Relaxed structures from a DFT study of these cases:
- an O vacancy with added H near the interface of amorphous SiO2 on amorphous InGaZnO4 (model 2)
- an O vacancy near the interface of amorphous SiO2 on amorphous InGaZnO4 (model 2)

They can include metastable forms and reference structures, such as a clean host or a free molecule. Learned potentials proposed many of the starting structures, and made any amorphous part.

A periodic cell (Ga20HIn20O149Si35Zn20, charge +1), relaxed in r2SCAN:
245
Lattice="11 0 0 0 11 0 0 0 26.7144" pbc="T T T"
In 8.252 5.676 0.039
O 3.56 9.04 0.136
O 6.664 1.526 0.242
In 0.034 9.079 0.21
O 7.101 3.979 0.575
O 6.728 6.926 0.716
Zn 5.803 0.122 0.946
O 6.775 9.479 0.899
O 9.812 10.63 0.92
Zn 10.596 4.061 0.998
Ga 2.568 10.535 1.129
Zn 2.682 7.565 1.234
O 9.726 7.926 1.384
O 9.625 2.445 1.571
O 3.974 6.243 1.684
Zn 2.333 2.568 1.762
O 1.507 9.183 1.849
O 4.208 10.981 1.877
O 9.141 5.289 1.99
O 1.608 0.861 2.137
O 1.079 4.124 2.192
In 8.422 9.319 2.285
Zn 10.533 0.786 2.5
In 7.895 3.289 2.496
Zn 10.678 6.718 2.48
In 5.745 6.637 2.591
O 1.517 6.86 2.933
O 3.527 3.307 3.019
In 2.864 5.252 3.204
O 6.624 1.982 3.447
O 7.509 7.583 3.431
Ga 4.62 10.216 3.526
O 8.968 10.889 3.513
O 6.775 5.009 3.593
Ga 1.693 8.589 3.68
O 3.588 8.709 3.741
Ga 8.503 5.87 3.798
O 6.437 10.147 3.769
Zn 4.822 2.367 4.041
In 0.16 3.632 4.012
Zn 1.946 0.824 4.29
O 0.175 1.628 4.26
O 9.143 3.972 4.318
O 4.473 6.221 4.42
O 10.085 6.604 4.423
O 3.897 0.587 4.534
Ga 7.371 0.652 4.51
O 0.951 10.009 4.636
Zn 6.952 8.608 5.125
Zn 10.09 0.019 5.183
O 1.615 4.692 5.157
Ga 5.776 5.106 5.309
Ga 3.76 7.686 5.477
O 4.619 3.613 5.636
O 1.821 7.767 5.557
O 8.678 1.303 5.705
O 5.086 8.987 5.965
O 8.429 9.514 6.021
O 6.669 6.706 6.111
Ga 2.824 3.618 6.178
In 0.27 6.351 6.177
O 6.225 0.932 6.258
O 2.358 1.815 6.258
In 9.039 3.233 6.414
O 7.081 4.207 6.391
In 4.361 0.03 6.546
Ga 1.128 9.476 6.488
O 3.998 6.656 7.046
O 0.021 10.955 6.95
O 9.571 5.295 7.085
Zn 6.15 2.696 7.269
Ga 7.764 5.785 7.314
O 2.736 9.857 7.272
Zn 7.899 0.42 7.358
Ga 0.905 1.486 7.41
O 10.911 3.03 7.387
O 10.901 8.302 7.445
Zn 5.598 7.719 7.506
Ga 9.076 8.829 7.564
O 2.826 4.109 7.934
O 8.045 2.296 8.149
O 1.079 6.082 8.218
O 8.228 7.391 8.335
Ga 2.985 5.953 8.387
O 4.436 0.62 8.599
Zn 0.041 4.471 8.704
O 8.386 10.114 8.76
Zn 3.351 2.489 8.886
O 5.414 3.066 9.01
O 5.437 8.747 9.041
O 1.672 1.434 9.085
O 7.199 5.246 9.056
Ga 0.671 7.811 9.249
In 3.555 9.71 9.197
O 2.583 7.744 9.56
Ga 8.604 2.706 9.833
O 4.186 5.763 9.823
Ga 8.717 6.175 9.818
Ga 5.666 4.651 9.921
O 0.503 9.574 10.029
Zn 9.83 10.568 10.023
O 9.965 1.504 10.146
O 9.499 4.386 10.152
O 10.325 7.074 10.246
In 7.022 8.944 10.322
In 5.293 1.355 10.44
Ga 0.695 1.982 10.519
O 1.04 3.808 10.821
O 3.692 2.631 10.859
O 7.362 2.154 11.119
Ga 3.699 7.08 11.145
O 3.485 10.59 11.072
O 7.876 7.119 11.179
O 6.09 10.627 11.313
O 8.723 9.74 11.516
Ga 2.736 3.907 11.662
In 1.56 10.114 11.742
O 5.92 4.741 11.75
Zn 10.582 4.67 11.923
O 5.304 7.875 11.865
O 0.899 1.1 12.103
O 2.978 5.679 12.236
In 9.655 7.947 12.252
O 2.701 8.261 12.292
In 7.619 0.391 12.458
Zn 6.923 3.391 12.69
In 6.687 6.415 12.778
In 4.382 9.643 12.772
O 10.771 6.298 12.86
Zn 1.457 7.042 13.176
O 0.29 9.073 13.292
O 2.586 3.413 13.433
O 6.167 1.841 13.49
O 10.335 3.463 13.616
O 8.074 4.74 13.552
O 8.158 7.592 13.831
O 2.432 10.494 13.803
O 8.967 0.709 13.875
In 0.948 2.098 13.899
O 5.602 10.477 14.189
In 3.458 5.08 14.262
O 5.267 6.231 14.406
Si 1.125 9.858 14.481
Si 9.171 4.096 14.589
Si 5.604 0.991 14.762
O 0.163 0.075 15.006
O 2.159 6.499 15.088
Si 9.522 10.973 15.167
O 4.151 1.53 15.258
O 8.3 3.022 15.444
Si 8.15 8.108 15.364
O 8.988 9.476 15.371
O 4.006 8.249 15.605
O 1.634 2.471 15.747
Si 5.284 7.254 15.699
O 9.846 5.01 15.772
O 6.579 8.177 15.784
O 1.41 8.911 15.751
O 6.596 1.138 16.049
Si 2.505 7.772 16.049
Si 3.161 2.425 16.147
O 3.876 3.997 16.148
O 9.187 0.78 16.518
Si 7.978 1.848 16.5
O 8.796 7.205 16.52
O 5.083 6.242 16.952
Si 9.374 5.824 17.094
Si 4.637 4.765 17.421
O 2.534 7.543 17.635
O 3.165 2.005 17.699
O 5.9 3.908 17.861
O 7.943 2.402 18.015
O 8.249 5.039 17.959
O 10.54 6.201 18.157
O 0.737 0.828 18.39
Si 7.374 3.812 18.53
O 3.603 4.862 18.635
Si 2.002 1.818 18.795
Si 2.55 7.955 19.196
O 9.823 9.834 19.229
O 1.354 3.214 19.293
Si 10.829 0.099 19.526
O 2.968 9.491 19.473
Si 10.827 6.593 19.705
O 1.094 7.586 19.778
O 2.848 1.117 19.993
O 3.613 7.075 20.018
O 7.302 3.804 20.143
Si 3.767 5.482 20.13
O 9.909 1.181 20.335
O 9.647 7.476 20.418
O 0.097 5.206 20.522
Si 2.508 10.636 20.531
Si 9.242 9.036 20.556
O 0.907 10.53 20.608
Si 1.226 4.046 20.674
O 5.234 5.266 20.694
O 7.644 9.126 20.887
O 2.632 4.775 21.031
Si 6.426 4.428 21.354
O 7.741 0.607 21.848
Si 9.362 0.634 21.761
O 0.936 2.963 21.845
O 9.769 10.003 21.833
O 3.075 10.514 22.016
Si 7.147 10.1 22.112
O 7.319 5.449 22.204
O 5.559 10.018 22.19
O 5.751 3.288 22.274
O 10.019 1.508 22.944
Si 4.326 10.671 23.005
Si 0.428 2.284 23.203
O 8.754 7.407 23.296
O 4.754 1.164 23.422
O 9.568 4.983 23.424
Si 8.204 5.866 23.472
Si 5.17 2.703 23.648
O 7.703 9.748 23.617
O 1.369 1.217 24.009
H 10.79 9.486 23.962
O 3.795 3.431 24.19
O 0.355 3.433 24.337
O 0.859 6.032 24.268
Si 8.685 8.669 24.273
O 3.91 9.893 24.346
Si 10.721 4.897 24.527
O 10.213 9.217 24.691
O 6.293 2.923 24.8
O 3.179 7.362 24.787
O 7.465 5.709 24.866
Si 1.978 6.439 25.374
O 5.6 8.297 25.419
Si 4.014 8.65 25.358
Si 1.155 1.24 25.652
Si 3.313 3.593 25.726
O 8.186 8.287 25.762
O 2.578 5.016 25.949
O 10.168 4.974 26.065
O 1.593 10.767 26.229
O 2.269 2.393 26.262
Si 6.169 2.945 26.431
Si 6.744 8.271 26.533
O 1.245 7.273 26.556
Zn 10.032 1.316 26.686
O 4.587 3.351 26.705

A periodic cell (Ga20HIn20O149Si35Zn20, charge +1), relaxed in r2SCAN:
245
Lattice="11 0 0 0 11 0 0 0 26.7144" pbc="T T T"
O 4.666 3.492 0.015
In 8.266 5.808 0.011
In 10.876 8.92 0.146
O 3.525 9.004 0.103
O 7.183 4.07 0.544
O 6.662 1.681 0.571
O 6.615 6.942 0.694
O 6.814 9.518 0.831
O 9.878 10.605 0.938
Zn 5.858 0.142 1.037
Zn 10.555 4.087 0.982
Zn 2.628 7.512 1.193
Ga 2.592 10.498 1.157
O 9.63 7.87 1.438
O 9.666 2.42 1.519
Zn 2.312 2.592 1.746
O 3.914 6.207 1.695
O 1.453 9.169 1.759
O 4.229 10.909 1.894
O 1.601 0.862 2.005
O 9.133 5.277 1.985
O 1.055 4.136 2.181
In 8.365 9.29 2.327
In 7.878 3.193 2.407
Zn 10.541 0.738 2.496
Zn 10.626 6.677 2.521
In 5.702 6.583 2.572
O 1.468 6.863 2.914
O 3.479 3.281 3.056
In 2.814 5.24 3.22
O 7.459 7.536 3.427
O 6.627 1.98 3.509
O 8.948 10.88 3.509
O 6.729 4.963 3.576
Ga 1.655 8.59 3.628
Ga 4.615 10.168 3.559
O 3.544 8.684 3.718
O 6.441 10.123 3.745
Ga 8.459 5.795 3.777
Zn 4.815 2.356 4.037
In 0.125 3.61 3.983
O 0.191 1.6 4.209
Zn 1.954 0.83 4.334
O 9.108 3.906 4.287
O 4.434 6.194 4.422
O 10.024 6.547 4.443
O 3.892 0.562 4.538
Ga 7.364 0.627 4.537
O 0.943 10.005 4.602
O 1.579 4.672 5.147
Zn 6.938 8.553 5.122
Zn 10.082 10.99 5.168
Ga 5.751 5.078 5.294
Ga 3.715 7.664 5.46
O 1.776 7.752 5.535
O 4.599 3.588 5.649
O 8.685 1.266 5.725
O 5.058 8.967 5.918
O 8.42 9.469 5.991
O 6.626 6.679 6.116
O 2.33 1.8 6.248
Ga 2.797 3.604 6.169
In 0.235 6.332 6.177
O 6.223 0.899 6.268
In 9.016 3.213 6.4
O 7.064 4.188 6.377
Ga 1.118 9.444 6.466
In 4.357 0.001 6.554
O 0.02 10.929 6.926
O 3.948 6.662 7.043
O 9.545 5.266 7.09
Zn 6.124 2.685 7.261
Ga 7.736 5.763 7.309
O 2.724 9.83 7.258
Zn 7.893 0.417 7.381
Ga 0.881 1.464 7.41
O 10.888 3.006 7.377
O 10.881 8.285 7.438
Zn 5.558 7.704 7.491
Ga 9.054 8.808 7.549
O 2.798 4.095 7.925
O 8.019 2.292 8.147
O 1.049 6.064 8.217
O 8.207 7.37 8.32
Ga 2.953 5.939 8.385
O 4.405 0.609 8.595
Zn 0.006 4.452 8.692
O 8.373 10.093 8.748
Zn 3.326 2.479 8.881
O 5.387 3.054 9.001
O 5.417 8.755 9.013
O 1.65 1.416 9.081
O 7.173 5.229 9.05
Ga 0.644 7.8 9.243
In 3.523 9.696 9.196
O 2.555 7.731 9.559
Ga 8.58 2.696 9.832
O 4.161 5.754 9.815
Ga 8.691 6.163 9.808
Ga 5.64 4.637 9.915
O 0.48 9.564 10.023
Zn 9.804 10.554 10.025
O 9.944 1.491 10.132
O 9.476 4.375 10.147
O 10.296 7.067 10.239
In 6.988 8.931 10.318
In 5.271 1.346 10.435
Ga 0.672 1.969 10.516
O 1.019 3.794 10.816
O 3.668 2.619 10.851
O 7.339 2.141 11.114
Ga 3.672 7.067 11.143
O 3.46 10.575 11.071
O 7.848 7.108 11.165
O 6.063 10.618 11.305
O 8.692 9.73 11.51
Ga 2.714 3.893 11.659
O 5.897 4.728 11.742
In 1.535 10.1 11.739
Zn 10.561 4.658 11.916
O 5.279 7.869 11.852
O 0.878 1.088 12.1
O 2.957 5.664 12.233
In 9.63 7.937 12.241
O 2.678 8.247 12.292
In 7.585 0.376 12.463
Zn 6.911 3.384 12.683
O 10.748 6.289 12.848
In 6.663 6.403 12.767
In 4.354 9.633 12.778
Zn 1.435 7.024 13.174
O 0.265 9.065 13.283
O 2.571 3.395 13.428
O 6.143 1.844 13.489
O 8.063 4.735 13.534
O 10.323 3.456 13.608
O 8.129 7.59 13.813
O 2.411 10.48 13.801
O 8.953 0.716 13.857
In 0.93 2.086 13.898
O 5.593 10.48 14.177
In 3.439 5.059 14.263
O 5.248 6.213 14.395
Si 1.1 9.845 14.476
Si 9.161 4.097 14.577
Si 5.588 0.992 14.762
O 0.141 0.065 14.997
O 2.137 6.479 15.08
Si 9.499 10.977 15.153
O 4.132 1.518 15.261
Si 8.122 8.11 15.345
O 8.949 9.485 15.345
O 8.289 3.031 15.442
O 3.981 8.238 15.571
O 1.619 2.464 15.745
O 9.842 5.022 15.746
Si 5.26 7.244 15.682
O 1.384 8.892 15.74
O 6.551 8.172 15.766
O 6.583 1.147 16.046
Si 2.485 7.757 16.034
Si 3.143 2.411 16.155
O 3.86 3.983 16.158
O 9.171 0.784 16.504
Si 7.967 1.856 16.498
O 8.778 7.212 16.495
O 5.054 6.241 16.94
Si 9.377 5.84 17.07
Si 4.635 4.759 17.419
O 2.537 7.529 17.619
O 3.145 1.981 17.703
O 5.918 3.922 17.837
O 8.269 5.047 17.944
O 7.944 2.41 18.014
O 10.549 6.241 18.115
O 0.72 0.823 18.428
Si 7.386 3.829 18.521
O 3.628 4.839 18.656
Si 1.992 1.807 18.814
Si 2.564 7.946 19.18
O 1.361 3.214 19.297
O 9.808 9.838 19.265
O 2.978 9.486 19.441
Si 10.827 0.087 19.577
Si 10.823 6.613 19.674
O 1.111 7.579 19.767
O 2.85 1.112 20.009
O 3.644 7.074 19.991
O 7.311 3.848 20.13
Si 3.773 5.481 20.145
O 9.925 1.172 20.405
O 9.645 7.473 20.399
O 0.065 5.213 20.47
Si 2.531 10.615 20.523
Si 9.245 9.027 20.6
O 0.934 10.507 20.628
Si 1.205 4.079 20.653
O 5.205 5.225 20.772
O 2.599 4.817 21.025
O 7.658 9.089 20.998
Si 6.483 4.474 21.374
Si 9.394 0.595 21.831
O 9.803 9.982 21.85
O 0.893 3.038 21.851
O 7.774 0.564 21.966
O 3.175 10.459 21.977
O 7.372 5.557 22.149
Si 7.238 10.038 22.275
O 5.946 3.316 22.364
O 5.645 9.937 22.416
O 10.072 1.476 23.001
Si 4.364 10.688 23.017
Si 0.436 2.322 23.194
O 4.748 1.207 23.355
O 9.566 4.936 23.405
O 8.882 7.39 23.375
Si 8.239 5.89 23.464
Si 5.273 2.698 23.675
O 7.856 9.708 23.746
O 1.501 1.354 23.974
O 3.939 3.503 24.199
O 0.877 5.994 24.205
O 0.315 3.412 24.395
Si 8.904 8.65 24.39
O 3.84 10.017 24.42
Si 10.709 4.906 24.519
O 3.139 7.464 24.658
O 7.459 5.643 24.827
O 6.348 2.734 24.894
O 10.333 9.162 24.88
Si 1.979 6.5 25.276
Si 4.011 8.662 25.325
H 2.667 10.701 25.341
O 5.596 8.358 25.359
Si 1.273 1.48 25.604
Si 3.433 3.749 25.715
O 8.177 8.125 25.792
O 2.723 5.171 25.87
O 2.073 0.048 26.062
O 10.178 5.047 26.059
O 2.316 2.631 26.255
Si 6.222 3.001 26.498
O 1.245 7.248 26.505
Si 6.723 8.278 26.501
Zn 10.217 1.233 26.701

A periodic cell (Ga20HIn20O149Si35Zn20, charge +1), relaxed in r2SCAN:
245
Lattice="11 0 0 0 11 0 0 0 26.7144" pbc="T T T"
O 4.676 3.332 0.001
O 3.471 8.983 0.117
In 10.923 9.307 0.141
O 6.772 1.643 0.53
O 7.168 4.07 0.534
O 6.604 6.944 0.701
O 6.795 9.527 0.847
Zn 5.852 0.175 1.025
Zn 10.524 4.161 1.002
O 9.726 10.787 0.985
Ga 2.546 10.537 1.145
Zn 2.671 7.577 1.274
O 9.755 8.047 1.381
O 9.624 2.538 1.593
Zn 2.295 2.575 1.736
O 3.911 6.2 1.671
O 1.442 9.171 1.782
O 4.208 10.941 1.849
O 9.145 5.412 1.939
O 1.061 4.144 2.149
O 1.604 0.861 2.168
In 8.378 9.36 2.298
Zn 10.485 0.83 2.534
In 7.822 3.259 2.453
Zn 10.602 6.833 2.539
In 5.69 6.618 2.57
O 1.468 6.873 2.906
O 3.476 3.294 3.024
In 2.809 5.242 3.206
O 7.466 7.584 3.402
O 6.587 2.001 3.505
Ga 4.59 10.204 3.524
O 6.732 5.003 3.558
O 8.921 10.907 3.553
Ga 1.639 8.609 3.651
O 3.537 8.702 3.689
O 6.412 10.156 3.735
Ga 8.46 5.865 3.766
Zn 4.775 2.368 4.048
In 0.111 3.65 3.957
Zn 1.917 0.847 4.285
O 0.138 1.653 4.263
O 9.099 3.992 4.27
O 4.432 6.22 4.401
O 10.017 6.636 4.439
O 3.87 0.576 4.528
Ga 7.335 0.656 4.543
O 0.917 10.023 4.617
O 1.565 4.697 5.136
Zn 6.925 8.598 5.101
Zn 10.055 0.029 5.194
Ga 5.741 5.102 5.289
Ga 3.712 7.683 5.45
O 1.776 7.772 5.529
O 4.574 3.624 5.633
O 8.656 1.32 5.727
O 5.043 8.986 5.913
O 8.383 9.515 6.013
O 6.627 6.705 6.092
O 2.324 1.821 6.24
Ga 2.776 3.627 6.168
In 0.224 6.354 6.176
O 6.202 0.919 6.264
In 9.021 3.251 6.404
O 7.049 4.207 6.367
In 4.332 0.024 6.54
Ga 1.1 9.475 6.471
O -0.001 10.956 6.94
O 3.954 6.666 7.025
O 9.53 5.298 7.058
Zn 6.131 2.699 7.26
Ga 7.727 5.789 7.295
O 2.709 9.847 7.258
Zn 7.883 0.436 7.378
Ga 0.875 1.491 7.4
O 10.886 3.038 7.396
O 10.869 8.306 7.431
Zn 5.557 7.728 7.476
Ga 9.04 8.83 7.553
O 2.78 4.115 7.926
O 8.017 2.313 8.146
O 1.047 6.086 8.209
O 8.195 7.388 8.318
Ga 2.956 5.964 8.377
O 4.405 0.618 8.588
Zn 0.072 4.449 8.739
O 8.364 10.113 8.756
Zn 3.328 2.492 8.87
O 5.38 3.066 8.993
O 7.176 5.239 9.036
O 5.413 8.757 9.012
O 1.652 1.429 9.069
Ga 0.643 7.815 9.237
In 3.525 9.708 9.188
O 2.556 7.741 9.548
Ga 8.583 2.708 9.83
O 4.167 5.769 9.803
Ga 8.693 6.169 9.798
Ga 5.644 4.649 9.905
O 0.481 9.575 10.02
Zn 9.802 10.563 10.027
O 9.944 1.5 10.135
O 9.476 4.386 10.149
O 10.295 7.079 10.228
In 6.989 8.933 10.314
In 5.269 1.352 10.429
Ga 0.676 1.968 10.507
O 3.663 2.624 10.844
O 1.017 3.805 10.787
O 7.336 2.146 11.108
Ga 3.681 7.074 11.136
O 3.462 10.584 11.065
O 7.85 7.109 11.161
O 6.064 10.623 11.301
O 8.693 9.731 11.511
Ga 2.712 3.903 11.645
O 5.899 4.733 11.733
In 1.539 10.102 11.736
Zn 10.551 4.659 11.913
O 5.287 7.873 11.85
O 0.884 1.093 12.091
O 2.964 5.67 12.222
In 9.632 7.938 12.237
O 2.685 8.252 12.28
In 7.588 0.381 12.458
Zn 6.907 3.386 12.676
O 10.755 6.292 12.836
In 6.668 6.404 12.764
In 4.362 9.639 12.769
Zn 1.441 7.029 13.165
O 0.276 9.059 13.284
O 2.558 3.404 13.413
O 6.144 1.843 13.485
O 8.064 4.734 13.526
O 10.322 3.457 13.598
O 8.967 0.718 13.843
O 8.14 7.579 13.815
O 2.418 10.481 13.794
In 0.927 2.086 13.89
O 5.598 10.477 14.176
In 3.441 5.057 14.254
O 5.255 6.204 14.394
Si 1.111 9.843 14.475
Si 9.159 4.094 14.57
Si 5.589 0.99 14.759
O 0.148 0.061 14.992
O 2.144 6.483 15.065
Si 9.505 10.976 15.141
O 4.131 1.516 15.253
Si 8.14 8.102 15.347
O 8.946 9.488 15.33
O 8.285 3.024 15.424
O 3.998 8.227 15.582
O 1.616 2.462 15.733
O 9.841 5.012 15.744
Si 5.271 7.227 15.689
O 1.403 8.895 15.741
O 6.571 8.143 15.78
O 6.584 1.145 16.043
Si 2.496 7.751 16.032
Si 3.138 2.406 16.147
O 3.854 3.978 16.151
O 9.175 0.782 16.492
Si 7.971 1.854 16.488
O 8.829 7.223 16.495
O 5.059 6.221 16.943
Si 9.381 5.831 17.07
Si 4.63 4.741 17.42
O 2.536 7.497 17.612
O 3.138 1.978 17.694
O 5.906 3.894 17.84
O 8.234 5.058 17.913
O 7.957 2.414 18
O 10.545 6.183 18.141
O 0.727 0.798 18.427
Si 7.383 3.825 18.507
O 3.621 4.817 18.656
Si 1.999 1.781 18.814
Si 2.569 7.913 19.174
O 1.367 3.175 19.329
O 9.835 9.797 19.271
O 2.978 9.454 19.425
Si 10.84 0.059 19.579
Si 10.838 6.563 19.695
O 1.123 7.533 19.767
O 2.875 1.078 19.988
O 3.65 7.045 19.991
O 7.332 3.845 20.117
Si 3.778 5.453 20.147
O 9.928 1.141 20.399
O 9.674 7.435 20.426
O 0.086 5.171 20.505
Si 2.55 10.587 20.512
Si 9.275 8.992 20.61
O 0.952 10.49 20.629
Si 1.223 4.031 20.692
O 5.219 5.207 20.76
O 2.621 4.779 21.043
O 7.688 9.036 20.997
Si 6.5 4.462 21.362
Si 9.386 0.572 21.825
O 7.765 0.518 21.943
O 0.928 2.991 21.898
O 9.818 9.963 21.856
O 3.202 10.435 21.955
O 7.39 5.549 22.136
Si 7.241 9.988 22.261
O 5.968 3.305 22.353
O 5.653 9.835 22.377
O 10.031 1.482 22.991
Si 4.394 10.617 23.002
Si 0.421 2.276 23.235
O 4.88 1.12 23.299
O 9.595 4.946 23.39
Si 8.255 5.882 23.449
O 8.893 7.38 23.393
Si 5.329 2.62 23.646
O 7.855 9.691 23.746
O 1.42 1.256 24.025
O 0.974 5.933 24.13
O 3.946 3.336 24.181
O 0.304 3.401 24.407
Si 8.892 8.639 24.412
O 3.855 9.987 24.387
Si 10.753 4.903 24.479
O 3.202 7.406 24.713
O 7.475 5.599 24.807
O 6.399 2.718 24.87
O 10.321 9.144 24.904
Si 2.121 6.333 25.185
Si 3.99 8.706 25.341
O 5.574 8.38 25.396
Si 1.188 1.274 25.656
Si 3.435 3.526 25.697
O 2.745 4.981 25.819
O 8.151 8.103 25.8
O 10.288 5.196 26.045
O 2.34 2.399 26.266
O 1.606 10.813 26.258
Si 6.264 2.952 26.477
O 1.276 7.059 26.455
Si 6.705 8.29 26.52
H 0.475 6.507 26.598
Zn 10.067 1.419 26.705
In 8.24 5.818 26.696

A periodic cell (Ga20HIn20O149Si35Zn20, charge +1), relaxed in r2SCAN:
245
Lattice="11 0 0 0 11 0 0 0 26.7144" pbc="T T T"
In 10.989 9.025 0.116
O 3.603 9.019 0.165
O 6.691 1.56 0.457
O 7.041 4.02 0.562
O 6.621 6.899 0.689
O 6.825 9.472 0.845
Zn 5.819 0.071 0.982
Zn 10.557 4.104 1.029
O 9.846 10.622 0.961
Ga 2.577 10.514 1.122
Zn 2.671 7.555 1.23
O 9.719 7.915 1.393
O 9.622 2.446 1.489
O 3.941 6.218 1.696
O 1.484 9.177 1.811
Zn 2.309 2.568 1.914
O 9.098 5.281 1.944
O 4.201 10.989 1.886
O 1.599 0.867 2.066
O 1.065 4.138 2.208
In 8.444 9.326 2.266
In 7.868 3.247 2.432
Zn 10.53 0.792 2.481
Zn 10.669 6.74 2.492
In 5.721 6.624 2.582
O 1.5 6.876 2.953
O 3.542 3.344 3.073
In 2.842 5.28 3.236
O 7.497 7.574 3.408
O 6.626 2.003 3.494
Ga 4.603 10.228 3.537
O 8.947 10.899 3.515
O 6.745 5.003 3.586
Ga 1.676 8.618 3.651
O 3.566 8.725 3.745
Ga 8.475 5.845 3.759
O 6.421 10.153 3.757
In 0.133 3.659 4.036
Zn 4.832 2.376 4.082
O 0.177 1.642 4.215
O 9.109 3.945 4.28
Zn 1.934 0.837 4.351
O 4.456 6.236 4.431
O 10.066 6.548 4.409
Ga 7.372 0.646 4.514
O 3.884 0.599 4.551
O 0.941 10.028 4.625
Zn 6.948 8.599 5.099
Zn 10.081 0.015 5.17
O 1.6 4.708 5.17
Ga 5.766 5.117 5.303
Ga 3.737 7.701 5.478
O 1.797 7.786 5.556
O 8.681 1.296 5.717
O 4.613 3.625 5.673
O 5.081 8.99 5.956
O 8.427 9.5 5.996
O 6.652 6.714 6.112
O 2.324 1.836 6.249
Ga 2.81 3.633 6.189
In 0.252 6.369 6.174
O 6.223 0.938 6.264
In 9.013 3.237 6.398
O 7.073 4.218 6.386
Ga 1.121 9.478 6.483
In 4.376 0.013 6.555
O 0.016 10.96 6.937
O 9.559 5.3 7.077
O 3.972 6.676 7.051
Zn 6.127 2.713 7.263
Ga 7.753 5.794 7.309
O 2.73 9.863 7.268
Zn 7.893 0.44 7.369
Ga 0.882 1.495 7.413
O 10.887 3.035 7.372
O 10.886 8.311 7.442
Zn 5.584 7.723 7.5
Ga 9.059 8.836 7.553
O 2.801 4.118 7.945
O 8.026 2.313 8.147
O 1.06 6.092 8.217
O 8.217 7.398 8.33
Ga 2.966 5.965 8.392
O 4.421 0.627 8.6
Zn 0.013 4.482 8.681
O 8.376 10.122 8.75
Zn 3.337 2.495 8.889
O 5.397 3.076 9.008
O 5.426 8.76 9.032
O 1.657 1.442 9.081
O 7.188 5.253 9.051
Ga 0.655 7.819 9.246
In 3.539 9.714 9.198
O 2.567 7.749 9.562
Ga 8.593 2.717 9.828
O 4.175 5.774 9.822
Ga 8.703 6.184 9.813
Ga 5.654 4.66 9.916
O 0.493 9.583 10.023
Zn 9.819 10.575 10.017
O 9.955 1.511 10.135
O 9.491 4.396 10.143
O 10.31 7.084 10.245
In 7.007 8.951 10.318
In 5.287 1.363 10.437
Ga 0.683 1.989 10.52
O 1.033 3.811 10.826
O 3.679 2.628 10.86
O 7.354 2.161 11.113
Ga 3.687 7.084 11.147
O 3.473 10.59 11.073
O 7.861 7.127 11.171
O 6.08 10.635 11.309
O 8.711 9.747 11.508
Ga 2.728 3.908 11.662
O 5.908 4.745 11.745
In 1.547 10.115 11.74
Zn 10.576 4.679 11.913
O 5.291 7.882 11.864
O 0.887 1.101 12.1
O 2.969 5.679 12.237
In 9.643 7.954 12.246
O 2.688 8.262 12.292
In 7.61 0.397 12.454
Zn 6.918 3.398 12.683
In 6.675 6.419 12.771
In 4.369 9.649 12.776
O 10.757 6.304 12.855
Zn 1.446 7.039 13.172
O 0.28 9.077 13.288
O 2.583 3.41 13.433
O 6.161 1.849 13.485
O 8.072 4.749 13.534
O 10.333 3.47 13.603
O 8.142 7.602 13.819
O 2.426 10.494 13.802
O 8.973 0.727 13.856
In 0.94 2.101 13.894
O 5.601 10.485 14.184
In 3.452 5.076 14.262
O 5.263 6.224 14.404
Si 1.118 9.858 14.478
Si 9.17 4.107 14.572
Si 5.601 0.999 14.758
O 0.158 0.076 15
O 2.15 6.495 15.08
Si 9.517 10.986 15.151
O 4.146 1.533 15.252
O 8.962 9.496 15.347
O 8.298 3.038 15.431
Si 8.139 8.121 15.351
O 3.998 8.247 15.588
O 1.626 2.469 15.744
O 9.851 5.027 15.747
Si 5.275 7.252 15.693
O 1.403 8.908 15.746
O 6.57 8.174 15.782
O 6.595 1.154 16.043
Si 2.498 7.768 16.038
Si 3.152 2.418 16.146
O 3.862 3.993 16.156
O 9.186 0.793 16.502
Si 7.98 1.863 16.487
O 8.808 7.227 16.499
O 5.066 6.245 16.948
Si 9.384 5.845 17.068
Si 4.639 4.763 17.417
O 2.54 7.528 17.623
O 3.157 1.978 17.692
O 5.917 3.916 17.831
O 8.259 5.061 17.93
O 7.96 2.419 18.002
O 10.554 6.222 18.126
O 0.725 0.818 18.418
Si 7.39 3.832 18.504
O 3.631 4.842 18.654
Si 2.003 1.797 18.799
Si 2.566 7.945 19.183
O 1.367 3.205 19.282
O 9.829 9.82 19.255
O 2.962 9.488 19.444
Si 10.827 0.087 19.565
Si 10.834 6.6 19.68
O 1.118 7.567 19.773
O 2.857 1.111 20
O 3.644 7.073 19.998
O 7.319 3.838 20.113
Si 3.781 5.481 20.142
O 9.895 1.169 20.371
O 9.664 7.463 20.413
O 0.079 5.199 20.48
Si 2.53 10.619 20.529
Si 1.222 4.066 20.636
Si 9.258 9.018 20.591
O 0.928 10.539 20.638
O 5.219 5.233 20.759
O 2.614 4.796 21.023
O 7.67 9.057 20.969
Si 6.49 4.464 21.353
Si 9.334 0.601 21.788
O 0.905 3.007 21.833
O 9.789 10.003 21.835
O 7.724 0.533 21.936
O 3.163 10.459 21.98
O 7.403 5.541 22.114
Si 7.214 9.992 22.245
O 5.947 3.313 22.341
O 5.626 9.884 22.349
O 9.963 1.558 22.947
Si 4.372 10.642 23.014
Si 0.407 2.231 23.115
O 4.799 1.167 23.304
O 9.61 4.903 23.363
Si 8.26 5.859 23.432
O 8.925 7.346 23.388
Si 5.274 2.665 23.638
O 7.838 9.651 23.711
O 1.36 1.215 23.923
O 3.91 3.439 24.147
O 0.897 6.05 24.231
O 0.412 3.476 24.319
Si 8.895 8.623 24.396
O 3.895 9.987 24.402
Si 10.704 5.011 24.506
O 7.489 5.561 24.786
O 3.183 7.427 24.752
O 6.326 2.757 24.87
O 10.307 9.174 24.878
H 1.067 3.263 25.058
Si 2.022 6.468 25.344
O 5.602 8.34 25.374
Si 4.018 8.698 25.359
Si 1.158 1.121 25.576
Si 3.366 3.592 25.661
O 2.663 5.032 25.843
O 8.169 8.069 25.778
O 2.115 2.518 26.014
O 10.179 4.993 26.034
O 1.732 10.754 26.175
Si 6.164 2.896 26.486
Si 6.728 8.243 26.504
O 1.277 7.202 26.568
Zn 10.054 1.246 26.651
O 4.544 3.228 26.706
In 8.206 5.715 26.704
